Relaxed structures: Al0.5Ga0.5As/In0.125Ga0.875As0.875Sb0.125 on GaAs(001)

Each layer is strained to the substrate's lattice, and an alloy is one quasirandom cell.

A superlattice of the two layers (Al12As46Ga33In3Sb2), relaxed in r2SCAN:
96
Lattice="7.9917 0 0 0 7.9917 0 0 0 34.596" pbc="T T T"
Al 0.002 0.016 0.669
Ga 3.994 0.004 0.66
Ga 3.996 3.993 0.709
Ga 7.99 3.984 0.684
As 1.998 0.009 2.094
As 5.993 0.009 2.089
As 1.992 3.987 2.115
As 5.998 3.985 2.115
Al 1.999 1.994 3.53
Al 5.99 1.992 3.534
Al 1.996 5.997 3.512
Ga 5.993 5.996 3.515
As 7.991 1.994 4.948
As 0.001 5.997 4.939
As 3.993 5.998 4.939
As 3.994 1.993 4.952
Ga 3.997 4 6.369
Al 7.99 3.999 6.359
Al 3.997 7.987 6.374
Al 7.99 7.988 6.366
As 1.993 3.995 7.787
As 5.998 3.996 7.789
As 1.993 7.99 7.783
As 5.997 7.99 7.785
Al 1.993 1.994 9.205
Ga 5.995 1.995 9.213
Ga 1.994 5.994 9.208
Ga 5.996 5.995 9.21
As 0.002 1.991 10.637
As 3.992 1.985 10.618
As -0.001 5.998 10.638
As 3.995 6.004 10.618
Ga 3.996 3.997 12.007
Ga -0.001 3.996 12.051
Ga 3.998 7.989 12.058
Al 7.99 7.99 12.068
As 2.024 3.996 13.447
As 5.968 3.991 13.444
As 1.999 7.99 13.492
As 5.992 7.99 13.493
Al 2.023 2.018 14.885
Al 5.967 2.017 14.89
Al 2.021 5.973 14.889
Ga 5.969 5.967 14.888
As 0 2.104 16.242
As 3.995 2.003 16.345
As 0 5.895 16.258
As 3.995 5.987 16.356
Ga 4.003 0.006 17.775
In 7.981 0.01 17.756
Ga 0.001 3.992 17.781
Ga 3.995 3.989 17.792
As 1.999 3.99 19.228
As 5.994 3.981 19.219
As 2.085 0.007 19.261
As 5.905 0.018 19.291
Ga 2.023 6.002 20.646
Ga 5.973 5.982 20.638
Ga 2.012 1.989 20.673
Ga 5.981 2.014 20.704
As 7.988 6.015 22.02
As 0.016 1.98 22.108
As 3.981 1.989 22.13
As 4.005 6.002 22.083
Ga 0.057 4.042 23.447
Ga 3.934 4.015 23.477
Ga 7.981 7.946 23.533
Ga 4.02 7.97 23.569
As 1.993 4.119 24.906
As 1.99 7.882 24.939
Sb 5.994 4.005 25.019
As 6.018 7.962 25.039
In 1.935 2.019 26.399
Ga 6.059 1.91 26.516
Ga 2.016 5.987 26.491
Ga 5.981 6.059 26.591
As 0.027 5.933 27.932
As 7.931 2.076 28.025
As 3.976 6.018 28.028
Sb 4.049 1.971 28.116
Ga 7.974 4.032 29.475
In 0.014 7.974 29.526
Ga 4.007 4.106 29.565
Ga 3.984 7.879 29.624
As 1.977 4.022 30.946
As 6.01 4.044 30.973
As 2.066 7.967 31.096
As 5.927 7.955 31.077
Ga 2.014 2.035 32.412
Ga 5.975 2.027 32.401
Ga 1.99 5.956 32.462
Ga 6.001 5.973 32.479
As 7.987 2.007 33.821
As 3.998 2.028 33.852
As 0.004 5.988 33.886
As 3.992 5.966 33.876
